Relaxed structures: amorphous SiO2/HfO2 with an oxide layer of 50% Sr and 50% Th

Each slab has the added oxide between SiO2 below and HfO2 above. Learned potentials melted, quenched and relaxed it. DFT then relaxed only its middle, for up to 12 steps.

A slab (Hf24O108Si24Sr4Th4), relaxed in r2SCAN:
164
Lattice="10.5 0 0 0 10.5 0 0 0 29" pbc="T T F"
O 4.412 6.795 5.045
O 7.144 5.593 5.146
O 6.762 8.245 5.184
O 9.366 8.758 5.193
O 7.743 0.365 5.379
O 1.712 7.989 5.375
O 9.973 4.476 5.627
O 1.966 5.513 5.581
Si 6.051 6.814 5.56
Si 2.872 6.86 5.765
Si 7.913 9.271 5.773
O 7.751 3.126 5.924
Si 8.308 4.665 5.95
Si 0.274 8.526 6.013
O 5.55 1.588 6.054
Si 7.18 1.645 6.254
Si 0.908 4.649 6.487
O 0.64 10.018 6.504
O 3.124 0.401 6.605
O 1.903 3.441 7.01
Si 4.538 0.977 7.172
O 5.881 6.712 7.172
O 10.245 7.582 7.212
O 8.402 5.485 7.347
O 3.268 7.054 7.343
O 7.734 9.245 7.422
Si 1.796 0.036 7.475
O 4.245 4.676 7.547
O 7.498 1.3 7.832
O 0.429 5.288 7.919
Si 4.544 6.226 7.93
Si 3.195 3.532 8.022
Si 9.655 6.299 7.997
O 5.365 10.351 8.023
O 4.045 2.17 8.13
O 1.057 1.199 8.37
Si 6.973 10.341 8.381
O 2.264 9.379 8.521
O 8.989 6.89 9.341
O 4.239 6.987 9.372
Si 2.933 8.179 9.524
O 2.828 3.858 9.565
O 7.351 10.115 9.915
Si 0.678 1.21 9.964
O 8.644 4.387 9.977
O 1.577 7.296 9.952
O 9.964 0.128 10.132
O 0.07 2.68 10.326
Si 8.672 5.9 10.553
Si 8.517 0.256 10.837
O 3.48 8.928 10.817
Si 9.164 3.185 10.945
O 8.206 1.858 11.037
O 1.822 0.924 11.069
Si 3.224 4.184 11.104
O 4.816 4.652 11.194
Si 1.193 6.575 11.341
O 7.277 6.117 11.384
O 10.041 6.218 11.495
O 2.112 5.277 11.565
O 3.024 2.962 12.127
Si 5.825 5.549 12.125
O 8.611 10.114 12.311
O 9.205 3.805 12.419
Si 2.391 1.5 12.525
O 6.159 9.302 12.54
O 1.506 7.528 12.618
O 4.929 6.68 12.821
Th 4.089 8.906 12.933
O 3.594 0.611 13.145
O 6.496 4.807 13.421
Si 7.492 9.477 13.414
O 1.238 1.504 13.668
Sr 9.275 1.731 13.778
Th 8.746 5.751 13.774
O 8.101 8.042 13.915
Si 1.547 7.427 14.271
O 7.304 0.105 14.547
O 2.102 8.886 14.645
O 2.507 6.179 14.731
O 0.109 6.97 14.855
O 9.903 4.423 15.101
O 4.876 8.124 15.18
Th 5.192 5.853 15.303
Sr 5.644 1.772 15.538
O 9.878 0.064 15.555
O 8.254 2.658 15.817
O 7.678 5.888 15.764
Th 1.629 0.383 15.878
O 4.422 3.977 15.929
Hf 1.154 5.028 15.93
O 1.946 3.312 16.284
Sr 9.018 8.297 16.268
O 3.905 0.081 16.473
Hf 8.858 1.12 16.972
Hf 8.48 4.37 16.951
Hf 4.917 8.898 17.003
O 6.913 1.013 17.4
O 0.321 1.543 17.43
O 2.361 5.739 17.445
O 0.91 9.157 17.394
O 6.545 4.181 17.534
O 10.299 5.38 17.472
O 4.997 6.749 17.514
O 6.837 8.867 17.579
Hf 3.419 3.679 17.765
O 4.787 2.299 18.291
O 8.784 2.701 18.495
O 3.669 8.706 18.597
O 9.091 10.285 18.684
O 8.228 5.489 18.844
Hf 3.149 6.778 18.85
Hf 6.65 2.259 18.948
O 2.283 2.495 18.878
Hf 6.186 5.59 19.053
O 4.105 5.057 19.196
Hf 0.284 9.204 19.205
Hf 0.364 2.265 19.299
O 9.218 7.865 19.296
Hf 7.487 9.142 19.409
Hf 10.043 5.892 19.454
Sr 3.694 0.609 19.694
O 1.258 7.314 19.782
O 0.567 4.168 19.931
O 1.088 0.42 19.984
O 6.466 0.409 19.959
O 6.452 7.463 19.96
O 6.422 3.925 20.089
O 4.959 2.235 21.636
O 10.213 2.234 21.612
O 4.958 5.734 21.635
O 10.212 5.733 21.612
O 4.958 9.234 21.636
O 10.211 9.233 21.612
O 2.241 2.227 21.821
O 7.486 2.236 21.82
O 2.24 5.729 21.819
O 7.485 5.734 21.82
O 2.241 9.23 21.822
O 7.483 9.235 21.822
Hf 1.126 0.479 22.1
Hf 6.371 0.485 22.117
Hf 1.126 3.978 22.097
Hf 6.371 3.984 22.118
Hf 1.126 7.479 22.097
Hf 6.371 7.483 22.117
Hf 3.706 2.228 23.219
Hf 8.963 2.233 23.2
Hf 3.705 5.728 23.217
Hf 8.963 5.732 23.199
Hf 3.706 9.228 23.219
Hf 8.962 9.233 23.2
O 2.558 0.478 23.64
O 5.001 0.482 23.592
O 7.815 0.486 23.635
O 10.254 0.483 23.567
O 2.558 3.978 23.635
O 5.002 3.982 23.593
O 7.817 3.985 23.636
O 10.257 3.98 23.568
O 2.558 7.478 23.635
O 5.002 7.48 23.592
O 7.816 7.483 23.634
O 10.255 7.484 23.567

A slab (Hf24O108Si24Sr4Th4), relaxed in r2SCAN:
164
Lattice="10.5 0 0 0 10.5 0 0 0 29" pbc="T T F"
O 4.008 6.889 5.017
O 1.86 5.415 5.143
O 0.987 2.714 5.155
O 1.375 8.033 5.2
O 0.278 0.039 5.347
O 5.607 4.732 5.387
O 6.736 7.254 5.401
Si 2.464 6.873 5.613
O 9.162 8.438 5.555
O 5.872 1.86 5.738
Si 5.41 6.345 5.711
Si 0.933 4.253 5.776
O 9.908 4.815 5.882
Si 0.179 8.973 5.854
Si 1.073 1.298 6.006
O 6.916 9.828 6
O 2.594 0.757 6.227
Si 6.163 3.413 6.204
O 7.766 3.491 6.223
Si 7.649 8.38 6.192
Si 6.219 0.589 6.735
Si 8.824 4.387 7.022
O 2.664 7.051 7.233
O 1.383 4.031 7.306
O 5.21 6.527 7.309
O 4.829 0.07 7.431
O 0.527 1.597 7.536
O 0.377 8.959 7.452
Si 3.307 0.58 7.682
O 5.564 3.476 7.705
O 8.032 5.595 7.702
O 7.292 1.156 7.847
O 7.77 8.082 7.803
Si 3.836 6.4 8.16
O 3.392 2.081 8.305
Si 0.557 3.048 8.284
O 9.531 3.603 8.262
O 3.46 4.846 8.283
Si 4.21 3.451 8.568
O 2.446 10.055 8.645
Si 7.881 6.812 8.763
Si 1.086 9.188 8.859
Si 7.304 0.8 9.542
O 3.972 7.157 9.591
O 9.152 7.354 9.643
O 1.443 7.771 9.566
O 1.016 3.11 9.837
O 6.76 6.354 9.819
O 10.415 9.791 9.786
O 7.772 9.691 9.868
O 5.832 0.999 10.11
O 4.416 3.671 10.181
Si 9.124 8.892 10.229
O 8.457 1.629 10.306
Si 2.602 7.216 10.51
O 2.376 5.631 10.825
Sr 8.515 3.795 11.101
Si 3.482 4.506 11.236
Si 1.227 2.645 11.43
Sr 4.07 0.98 11.64
O 1.394 1.094 11.581
O 2.732 8.166 11.779
O 9.282 8.725 11.837
O 2.658 3.325 11.961
Th 6.293 6.714 11.971
O 8.44 6.063 12.13
O 4.479 5.173 12.307
O 0.082 3.291 12.392
O 5.189 8.538 12.428
Sr 9.56 0.701 12.506
Si 3.688 8.586 13.068
O 7.941 2.661 13.278
Hf 9.501 7.297 13.284
O 5.222 2.3 13.507
O 3.373 10.052 13.574
O 0.814 6.692 13.852
O 6.347 5.299 14.025
O 7.434 7.602 14.031
Si 6.724 2.123 14.159
O 3.498 7.398 14.168
O 9.471 9.077 14.399
Th 4.337 4.21 14.562
O 7.098 0.605 14.663
O 0.399 0.828 14.815
Th 0.236 3.888 14.846
O 8.959 5.728 14.835
O 2.481 3.13 14.934
Si 7.403 6.148 14.887
Hf 1.987 7.052 15.428
Si 10.475 9.901 15.367
Sr 2.89 0.68 15.621
O 6.371 2.979 15.601
O 1.279 8.974 15.759
Th 7.222 9.25 15.821
O 1.24 5.364 16.08
O 9.263 3.033 16.25
O 4.08 5.885 16.215
O 6.812 6.675 16.281
O 5.197 9.638 16.478
O 9.487 9.906 16.726
Hf 7.627 2.826 17.186
Hf 5.318 6.275 17.693
O 1.321 0.67 17.989
O 7.045 0.941 17.998
O 6.985 4.592 17.979
O 4.063 1.052 18.202
O 6.849 8.344 18.163
O 1.286 8.032 18.286
Hf 0.16 9.642 18.401
O 4.226 7.814 18.497
Hf 5.18 9.837 18.49
O 4.378 4.806 18.683
O 8.697 2.822 19.119
Hf 2.591 0.951 19.487
O 8.964 9.762 19.549
O 8.857 6.342 19.578
Hf 2.602 8.087 19.731
Hf 7.773 1.129 19.844
Hf 7.774 4.645 19.783
Hf 7.797 7.987 19.837
O 3.696 9.793 19.931
O 2.185 2.855 20.11
Hf 3.249 4.52 20.149
O 6.383 6.294 20.186
O 1.215 9.793 20.205
O 6.439 9.915 20.211
O 6.512 2.778 20.298
O 2.197 6.183 20.269
O 4.665 1.045 21.811
O 9.916 1.048 21.8
O 4.665 4.544 21.812
O 9.919 4.55 21.797
O 4.661 8.052 21.812
O 9.915 8.058 21.797
O 1.947 1.049 22.003
O 7.193 1.046 22.005
O 1.947 4.546 21.999
O 7.193 4.549 21.998
O 7.191 8.049 21.999
O 1.944 8.05 22.005
Hf 0.832 2.797 22.282
Hf 6.08 2.797 22.292
Hf 0.834 6.298 22.281
Hf 6.079 6.298 22.292
Hf 0.831 9.801 22.285
Hf 6.077 9.798 22.295
Hf 3.417 1.046 23.397
Hf 8.671 1.047 23.388
Hf 3.416 4.543 23.395
Hf 8.669 4.549 23.382
Hf 3.415 8.047 23.398
Hf 8.668 8.049 23.384
O 2.269 2.798 23.819
O 4.713 2.793 23.768
O 7.524 2.801 23.813
O 9.964 2.799 23.753
O 2.271 6.295 23.813
O 4.714 6.296 23.768
O 7.525 6.3 23.812
O 9.966 6.301 23.75
O 2.269 9.799 23.819
O 4.713 9.797 23.773
O 7.523 9.796 23.817
O 9.964 9.801 23.76

A slab (Hf24O108Si24Sr4Th4), relaxed in r2SCAN:
164
Lattice="10.5 0 0 0 10.5 0 0 0 30" pbc="T T F"
O 7.545 0.778 5.479
O 10.329 0.141 5.595
O 1.851 8.677 5.706
O 4.796 1.503 5.822
O 2.401 5.958 5.924
O 2.276 0.732 5.972
O 6.737 3.185 5.99
Si 8.825 0.057 6.207
Si 6.364 1.635 6.236
O 4.416 7.71 6.208
O 8.548 8.969 6.202
Si 1.202 10.078 6.3
O 6.147 5.694 6.402
Si 2.773 7.508 6.36
O 2.776 3.269 6.482
Si 3.366 1.736 6.589
O 0.393 4.509 6.938
Si 2.027 4.667 6.892
Si 6.69 4.343 7.103
O 9.346 6.672 7.143
Si 5.548 6.995 7.164
Si 8.456 7.984 7.468
O 8.212 4.478 7.646
O 8.913 0.657 7.739
O 6.854 7.806 7.676
O 6.475 1.238 7.818
Si 9.656 5.201 7.754
O 0.888 9.844 7.89
O 2.497 7.604 7.959
O 3.584 1.217 8.105
O 5.593 3.934 8.245
O 2.55 5.073 8.38
O 4.798 6.534 8.524
Si 7.773 1.135 8.801
O 9.142 8.653 8.772
Si 3.217 6.475 8.87
Si 0.05 9.358 9.193
O 10.115 5.268 9.301
O 7.604 2.649 9.527
Si 3.565 1.674 9.625
Si 6.138 3.34 9.712
O 2.328 2.706 9.789
O 7.5 0.07 9.917
O 1.07 8.484 10.128
O 10.283 0.129 10.195
O 4.963 2.298 10.199
O 2.792 6.64 10.396
O 3.23 0.435 10.586
O 6.167 4.427 10.947
Si 10.225 5.2 10.882
Si 1.501 7.317 11.184
Si 1.804 3.081 11.26
O 1.139 4.54 11.305
O 10.47 6.698 11.396
O 9.072 4.33 11.572
Sr 6.489 9.458 11.597
Si 0.118 0.528 11.722
O 0.662 2.054 11.774
O 5.997 6.996 11.961
O 3.843 8.975 12.004
Si 2.949 10.294 12.049
O 3.003 3.312 12.283
Si 6.14 5.43 12.261
O 1.339 10.099 12.301
O 9.307 0.41 12.677
O 2.118 7.15 12.68
O 6.743 1.213 12.807
O 3.459 0.793 13.219
Si 8.87 4.273 13.204
O 4.78 5.189 13.168
O 7.368 4.97 13.271
Hf 4.359 7.515 13.321
Th 4.914 2.597 13.413
Si 8.166 1.178 13.581
O 8.596 2.764 13.835
O 10.179 4.861 13.92
Th 2.083 5.052 13.991
O 5.638 8.828 13.999
O 3.211 3.15 14.831
O 3.28 6.785 14.854
O 8.025 0.473 15.035
O 5.111 1.432 15.3
Hf 2.86 0.952 15.357
O 0.881 0.878 15.658
O 3.416 9.581 15.652
Th 5.989 9.741 16.022
O 2.014 5.136 16.272
O 7.679 7.964 16.278
Sr 9.645 9.425 16.438
Sr 8.037 2.747 16.502
O 5.188 7.647 16.457
O 6.628 4.711 16.59
O 10.388 3.572 16.914
Th 3.12 7.89 17.139
O 2.852 1.583 17.206
Sr 4.332 3.609 17.248
Hf 6.669 6.529 17.242
Si 0.985 4.665 17.394
Hf 0.804 1.759 17.496
O 9.417 1.002 17.722
O 6.338 0.99 18.048
O 1.21 9.395 17.984
O 4.453 9.476 18.124
O 0.584 6.023 18.153
O 4.715 6.02 18.3
O 1.805 3.685 18.448
O 8.075 9.329 18.567
O 8.011 6.319 18.915
O 8.069 2.882 19.148
Hf 8.056 0.795 19.261
Hf 4.776 0.41 19.415
O 1.098 1.431 19.505
O 4.035 2.333 19.567
O 2.719 7.508 19.696
Hf 1.061 9.776 19.885
Hf 8.046 4.582 20.023
Hf 1.039 6.38 20.05
O 6.167 7.79 20.117
O 10.289 7.903 20.1
Hf 8.165 8.147 20.053
Hf 2.325 2.896 20.218
Hf 4.652 6.603 20.153
O 6.45 0.115 20.507
O 2.936 10.372 20.505
O 9.637 10.406 20.494
O 2.708 4.995 20.557
O 6.189 5.094 20.576
O 9.945 5.063 20.57
O 1.095 3.666 22.169
O 4.596 3.666 22.167
O 8.098 3.668 22.165
O 1.088 8.918 22.162
O 4.597 8.916 22.162
O 8.107 8.918 22.162
O 1.095 0.945 22.356
O 4.596 0.941 22.358
O 8.098 0.945 22.353
O 1.093 6.192 22.358
O 4.595 6.191 22.359
O 8.096 6.194 22.354
Hf 6.346 5.078 22.649
Hf 9.844 5.075 22.649
Hf 2.843 10.331 22.645
Hf 6.349 10.329 22.643
Hf 9.846 10.326 22.647
Hf 2.843 5.077 22.652
Hf 4.596 2.413 23.748
Hf 8.098 2.412 23.747
Hf 1.093 7.665 23.746
Hf 4.596 7.664 23.745
Hf 8.098 7.664 23.745
Hf 1.095 2.411 23.751
O 2.846 3.706 24.124
O 6.347 3.706 24.12
O 9.842 3.704 24.123
O 2.842 8.957 24.113
O 6.348 8.956 24.113
O 9.846 8.955 24.125
O 2.845 1.265 24.172
O 6.347 1.264 24.172
O 9.846 1.261 24.174
O 2.844 6.517 24.174
O 6.346 6.516 24.172
O 9.843 6.512 24.174

A slab (Hf24O108Si24Sr4Th4), relaxed in r2SCAN:
164
Lattice="10.5 0 0 0 10.5 0 0 0 29" pbc="T T F"
O 6.318 6.711 5.041
O 3.939 5.173 5.064
O 8.316 8.392 5.22
O 1.421 1.264 5.295
O 9.181 1.003 5.361
O 1.202 4.577 5.359
O 3.978 0.631 5.496
O 5.67 9.144 5.528
O 0.269 9.429 5.496
O 8.992 4.563 5.558
O 10.44 6.802 5.567
O 6.534 1.057 5.72
Si 5.37 5.598 5.733
Si 6.825 8.054 5.802
Si 0.126 0.5 5.879
O 6.305 4.277 5.889
Si 9.786 8.22 5.926
Si 2.709 4.539 5.952
Si 10.389 5.257 6.04
Si 5.329 0.082 6.17
Si 2.78 1.459 6.164
O 3.137 3.019 6.249
Si 7.97 1.132 6.443
Si 7.769 4.099 6.548
O 8.038 2.604 7.078
O 4.993 6.322 7.133
O 2.613 5.385 7.336
O 7.034 8.044 7.431
O 0.086 0.824 7.491
O 9.595 8.329 7.541
O 8.042 10.459 7.554
O 2.591 0.856 7.665
O 10.423 5.112 7.675
O 5.168 0.045 7.793
O 7.86 4.992 7.897
Si 8.206 8.943 8.12
Si 3.793 6.082 8.177
O 3.696 7.837 8.486
Si 1.27 0.757 8.592
Si 9.235 4.966 8.767
Si 4.492 9.251 8.842
O 1.172 2.139 9.419
O 4.025 5.289 9.536
O 5.854 8.886 9.646
O 1.228 10.016 9.6
O 9.318 6.306 9.668
O 8.491 8.837 9.692
O 9.284 3.745 9.802
O 3.731 10.144 9.977
Si 8.791 7.49 10.605
Sr 6.135 1.17 10.739
Si 2.308 10.02 10.871
Si 1.52 2.385 10.983
O 2.538 3.63 11.024
Si 3.835 4.591 11.022
O 7.255 7.143 11.138
Si 6.208 8.409 11.157
Si 9.222 3.433 11.408
O 5.185 3.817 11.423
O 2.196 1.028 11.553
O 7.862 2.636 11.734
O 0.126 2.69 11.762
O 9.629 7.8 11.92
O 2.175 8.848 11.868
O 6.933 9.621 11.913
O 4.92 7.934 11.981
O 3.492 5.769 12.086
O 9.104 4.786 12.344
O 5.509 1.552 12.942
Si 4.459 6.741 12.979
Th 6.472 3.781 13.365
Sr 1.192 7.434 13.428
O 5.803 5.955 13.492
Th 8.126 8.382 13.671
Si 9.592 4.882 13.957
O 0.656 4.959 14.166
O 3.659 7.201 14.29
Si 5.621 0.879 14.388
O 8.758 3.613 14.58
O 8.925 6.261 14.556
O 9.888 9.02 14.572
O 6.464 10.043 14.666
O 6.363 2.208 15.152
O 4.258 0.868 15.276
O 4.429 4.172 15.262
O 6.973 7.718 15.621
Th 4.915 6.349 16.169
Hf 4.48 2.555 16.339
O 7.048 5.036 16.308
Sr 0.003 10.486 16.394
O 8.168 0.581 16.495
Sr 1.359 4.304 16.472
Hf 8.387 6.476 16.735
Hf 6.834 9.531 16.727
Th 8.047 2.805 16.762
O 2.945 5.997 17.207
O 10.222 5.86 17.28
O 5.159 8.58 17.424
O 10.25 2.449 17.462
O 2.882 2.483 17.47
O 8.3 8.431 17.543
O 5.748 2.553 17.845
O 5.159 5.74 18.394
O 10.429 9.465 18.49
O 8.156 5.866 18.685
O 6.666 10.313 18.774
O 8.102 2.227 18.918
O 2.972 9.469 18.909
O 1.495 4.422 19.099
Hf 3.101 5.802 19.175
Hf 4.933 9.176 19.349
Hf 2.905 2.304 19.448
Hf 10.291 5.794 19.36
Hf 8.425 9.184 19.445
Hf 10.066 2.21 19.488
O 1.489 7.086 19.536
O 1.346 1.155 19.674
Hf 6.314 2.223 19.755
Hf 6.477 5.954 19.82
Hf 1.298 9.111 19.768
O 6.767 7.987 19.866
O 4.379 0.933 19.98
O 3.857 3.988 20.115
O 9.196 0.454 20.215
O 6.677 4.019 20.216
O 9.591 4.057 20.16
O 4.159 7.407 20.155
O 9.486 7.597 20.181
O 0.213 2.301 21.76
O 5.463 2.302 21.762
O 0.213 5.811 21.757
O 5.463 5.807 21.761
O 0.215 9.308 21.759
O 5.464 9.308 21.761
O 2.936 2.311 21.955
O 8.185 2.312 21.955
O 2.936 5.811 21.956
O 8.184 5.811 21.954
O 2.936 9.31 21.954
O 8.187 9.309 21.955
Hf 4.051 0.561 22.244
Hf 9.302 0.561 22.242
Hf 4.05 4.061 22.248
Hf 9.299 4.062 22.244
Hf 4.051 7.562 22.245
Hf 9.301 7.561 22.242
Hf 1.465 2.308 23.344
Hf 6.716 2.308 23.346
Hf 1.464 5.81 23.343
Hf 6.716 5.81 23.346
Hf 1.465 9.309 23.344
Hf 6.717 9.309 23.345
O 0.172 0.56 23.716
O 5.423 0.561 23.717
O 0.173 4.062 23.713
O 5.423 4.06 23.719
O 0.172 7.562 23.716
O 5.423 7.564 23.717
O 2.613 0.56 23.768
O 7.864 0.559 23.768
O 2.613 4.06 23.771
O 7.864 4.062 23.771
O 2.613 7.56 23.769
O 7.864 7.558 23.77

A slab (Hf24O108Si24Sr4Th4), relaxed in r2SCAN:
164
Lattice="10.5 0 0 0 10.5 0 0 0 30" pbc="T T F"
O 1.486 5.811 5.444
O 1.448 0.438 5.737
O 2.027 2.975 5.7
O 0.643 8.482 5.8
O 9.312 0.175 6.118
O 3.98 1.221 6.115
O 10.128 4.132 6.197
Si 1.259 4.335 6.157
O 6.756 0.891 6.281
Si 2.407 1.551 6.433
Si 1.515 7.2 6.353
O 5.111 9.277 6.361
Si 0.287 9.986 6.36
O 3.102 7.544 6.567
Si 5.26 0.381 6.686
Si 8.188 0.898 7.093
Si 4.492 8.036 7.245
O 8.543 2.497 7.419
O 7.865 5.227 7.373
O 5.612 6.841 7.44
Si 9.067 4.085 7.452
O 1.867 4.511 7.66
O 0.76 6.857 7.759
O 0.387 9.993 7.983
O 2.063 1.444 8.064
Si 6.961 6.324 8.239
O 5.217 0.581 8.286
O 8.077 10.421 8.438
Si 0.943 5.465 8.58
O 10.018 4.666 8.703
O 7.754 7.709 8.672
O 4.125 8.691 8.701
Si 0.948 0.635 8.984
Si 7.754 9.152 9.398
Si 4.861 9.972 9.395
O 10.301 1.668 9.455
O 6.567 5.365 9.525
O 6.269 9.402 9.886
O 1.55 5.611 10.018
O 1.77 0.144 10.247
O 8.209 3.261 10.15
Sr 4.735 2.652 10.522
O 1.938 8.144 10.497
Si 9.487 2.354 10.725
Si 7.497 4.649 10.71
O 8.66 9.082 10.718
O 4.358 0.137 10.836
Si 1.912 6.668 11.193
O 8.493 5.707 11.318
Si 1.563 9.465 11.341
O 8.792 1.096 11.5
O 10.432 3.176 11.705
O 6.381 4.021 11.781
O 3.29 6.068 11.767
Si 9.077 10.07 11.972
O 5.058 8.342 12.062
O 0.172 9.767 12.062
O 3.473 3.36 12.2
O 0.81 6.819 12.316
Si 4.301 9.661 12.335
O 2.652 9.615 12.528
Si 3.367 4.843 12.873
Th 9.955 5.112 13.101
Sr 7.068 7.581 13.085
O 8.3 9.749 13.318
Si 6.241 4.384 13.455
O 4.828 5.218 13.556
Sr 1.677 2.316 13.735
O 2.012 4.798 13.742
O 7.528 5.267 13.777
O 4.67 10.382 13.754
O 6.089 3.118 14.417
O 9.865 6.871 14.457
O 10.075 3.441 14.578
Sr 1.749 7.843 14.671
O 0.367 10.284 14.925
O 5.758 8.221 15.035
Si 5.092 9.737 15.247
Th 8.455 10.448 15.71
O 6.248 0.189 15.814
O 2.142 1.517 16.052
O 3.273 6.435 16.134
Si 9.583 6.991 16.059
O 8.587 8.275 16.149
Si 0.913 0.508 16.254
O 3.91 9.256 16.268
Hf 5.965 3.374 16.419
Hf 9.835 3.516 16.532
O 9.018 5.518 16.57
O 10.147 1.478 16.677
O 7.807 2.552 16.727
O 0.572 7.121 16.694
Hf 4.966 7.223 16.65
O 5.945 5.391 16.763
O 4.411 2.46 16.898
O 1.225 3.888 17.072
O 1.174 9.938 17.402
Hf 2.656 2.416 17.916
O 8.386 0.085 18.012
Th 2.018 5.881 18.03
O 6.261 7.689 18.334
O 3.755 7.569 18.419
O 9.19 3.724 18.557
O 3.498 4.16 18.607
Th 7.634 5.612 18.618
Hf 2.568 9.249 18.6
O 3.381 0.592 18.749
O 8.849 7.517 18.711
Hf 7.877 1.986 18.837
O 6.375 3.469 18.841
Hf 7.584 9.16 19.197
O 6.46 0.722 19.409
O 1.244 8.043 19.406
O 1.276 2.596 19.498
O 0.616 5.51 19.745
Hf 10.366 3.676 20.248
Hf 4.743 4.123 20.184
O 6.032 5.752 20.195
Hf 4.896 7.43 20.215
Hf 4.751 0.379 20.29
Hf 10.095 7.34 20.271
O 6.027 9.071 20.514
O 8.781 2.301 20.604
O 3.502 9.181 20.561
O 4.07 2.254 20.685
O 8.811 5.678 20.679
O 3.572 5.776 20.684
O 8.867 9.036 20.693
O 4.804 0.44 22.345
O 10.051 0.449 22.333
O 4.808 3.942 22.342
O 10.053 3.946 22.336
O 4.808 7.434 22.348
O 10.055 7.443 22.337
O 2.277 0.435 22.529
O 7.524 0.45 22.537
O 2.278 3.934 22.53
O 7.526 3.951 22.541
O 2.282 7.433 22.536
O 7.526 7.446 22.54
Hf 3.394 2.186 22.822
Hf 8.639 2.199 22.821
Hf 3.396 5.683 22.826
Hf 8.641 5.698 22.826
Hf 3.394 9.185 22.827
Hf 8.639 9.198 22.82
Hf 0.804 0.437 23.917
Hf 6.055 0.444 23.93
Hf 0.805 3.935 23.92
Hf 6.055 3.944 23.932
Hf 0.806 7.435 23.921
Hf 6.057 7.442 23.934
O 1.953 2.183 24.343
O 4.761 2.194 24.299
O 10.011 2.194 24.293
O 1.95 5.682 24.344
O 4.758 5.686 24.307
O 10.009 5.693 24.299
O 1.949 9.184 24.344
O 4.758 9.191 24.306
O 7.201 9.196 24.349
O 10.008 9.198 24.291
O 7.204 2.196 24.352
O 7.203 5.698 24.358

A slab (Hf24O108Si24Sr4Th4), relaxed in r2SCAN:
164
Lattice="10.5 0 0 0 10.5 0 0 0 30" pbc="T T F"
O 1.109 0.936 5.529
O 3.78 10.468 5.451
O 9.047 0.356 5.74
O 6.567 9.819 5.709
O 8.426 7.992 5.868
Si 2.573 0.771 6.21
Si 8.095 9.594 6.242
Si 10.237 1.318 6.364
O 10.096 2.97 6.375
O 6.473 6.124 6.366
Si 5.128 10.182 6.375
O 3.135 2.263 6.549
O 8.878 5.301 6.613
Si 7.968 6.648 6.723
O 5.051 3.951 6.894
O 5.435 1.147 7.057
Si 4.541 2.48 7.345
Si 9.962 4.317 7.337
O 4.681 8.892 7.26
Si 5.628 5.337 7.517
O 0.673 5.413 7.616
O 2.347 10.496 7.646
O 10.433 0.871 7.919
O 8.275 9.634 7.854
O 2.32 7.533 8.035
O 4.578 6.407 8.125
O 7.896 7.128 8.293
Si 3.906 7.888 8.274
Si 0.96 6.769 8.51
O 10.276 7.886 8.498
O 6.603 4.826 8.716
Si 1.273 0.52 8.75
O 9.624 3.639 8.784
Si 8.754 8.41 8.806
O 4.354 2.448 8.951
O 1.783 1.916 9.43
O 4.197 8.308 9.792
O 1.199 9.907 9.893
Si 3.121 2.592 10.047
O 1.248 6.264 10.009
Si 6.693 5.171 10.299
O 8.537 8.68 10.327
Si 9.404 3.861 10.412
O 2.765 4.112 10.464
O 8.335 5.098 10.655
O 6.277 6.758 10.662
O 6.064 9.822 10.749
Si 5.479 8.292 10.783
O 6.072 3.844 10.993
Si 1.635 5.13 11.085
O 0.263 4.219 11.2
Th 6.08 1.562 11.275
O 3.707 1.734 11.284
O 8.805 2.547 11.258
Si 0.697 9.769 11.421
O 9.996 0.321 11.577
O 0.34 8.264 11.835
Sr 8.676 7.239 12.122
O 4.865 8.155 12.276
Si 9.435 1.529 12.473
O 2.022 5.848 12.463
O 1.861 10.067 12.553
O 8.041 0.985 13.201
O 5.489 1.888 13.298
O 0.063 2.063 13.466
Th 2.53 1.64 13.565
O 3.692 3.678 13.562
Th 1.677 7.815 13.577
Si 5.529 8.175 13.748
O 6.387 4.353 13.812
O 6.666 6.981 13.809
O 6.441 9.512 13.961
Si 5.18 3.297 14.075
O 10.178 6.923 14.097
Si 7.615 0.014 14.547
O 4.19 7.979 14.63
Si 6.734 5.637 14.784
O 8.958 9.753 15.02
O 3.656 0.476 15.186
O 8.304 5.374 15.204
O 2.078 2.512 15.502
Si 9.798 6.088 15.469
O 1.323 8.827 15.607
O 5.001 3.077 15.675
O 0.406 4.965 15.706
Sr 2.941 4.955 15.688
O 7.033 0.839 15.797
O 5.712 5.75 15.965
Sr 10.264 2.671 16.221
Th 3.516 8.997 16.622
Hf 3.649 1.903 16.71
O 9.634 7.137 16.688
Hf 9.969 9.129 16.718
O 2.921 6.885 17.147
O 0.211 0.419 17.451
Sr 6.502 4.143 17.608
O 2.881 3.518 17.747
O 2.799 0.435 17.759
Hf 6.835 0.497 17.823
O 5.327 9.511 17.925
O 8.205 9.49 17.895
O 5.256 1.933 18.103
O 8.195 2.011 18.236
O 10.433 3.697 18.625
O 4.836 5.709 18.826
O 0.033 8.793 18.813
Hf 1.372 10.32 19.015
O 7.885 5.629 19.104
Hf 3.067 6.67 19.089
O 2.916 8.742 19.056
Hf 1.944 3.519 19.4
O 1.486 5.525 19.614
Hf 9.512 2.131 19.73
O 1.075 1.677 19.765
Hf 9.718 5.452 19.806
Hf 8.604 8.94 19.828
O 6.463 0.343 19.901
O 6.736 8.003 20.049
Hf 5.001 9.245 20.016
Hf 5.232 2.132 20.203
O 6.242 3.817 20.176
Hf 6.132 5.916 20.276
O 9.204 0.253 20.509
O 3.587 3.425 20.536
O 3.933 0.386 20.606
O 9.306 7.247 20.638
O 9.076 3.804 20.703
O 4.263 7.322 20.658
O 5.221 2.064 22.275
O 10.468 2.063 22.27
O 5.22 5.565 22.276
O 10.471 5.559 22.268
O 5.224 9.06 22.274
O 10.47 9.06 22.27
O 2.696 2.066 22.472
O 7.941 2.064 22.463
O 2.694 5.567 22.47
O 7.943 5.567 22.463
O 2.693 9.068 22.472
O 7.945 9.064 22.464
Hf 9.058 3.815 22.75
Hf 3.809 0.316 22.763
Hf 9.058 0.316 22.752
Hf 3.81 3.818 22.76
Hf 3.807 7.318 22.762
Hf 9.059 7.315 22.75
Hf 1.222 2.065 23.856
Hf 6.475 2.063 23.858
Hf 1.221 5.563 23.856
Hf 6.477 5.565 23.857
Hf 1.22 9.064 23.857
Hf 6.477 9.062 23.858
O 5.183 0.314 24.232
O 10.429 0.315 24.225
O 5.182 3.818 24.233
O 10.428 3.816 24.224
O 5.181 7.32 24.232
O 10.428 7.315 24.225
O 2.369 0.316 24.287
O 7.624 0.314 24.279
O 2.37 3.815 24.284
O 7.622 3.815 24.276
O 2.367 7.315 24.285
O 7.625 7.313 24.28
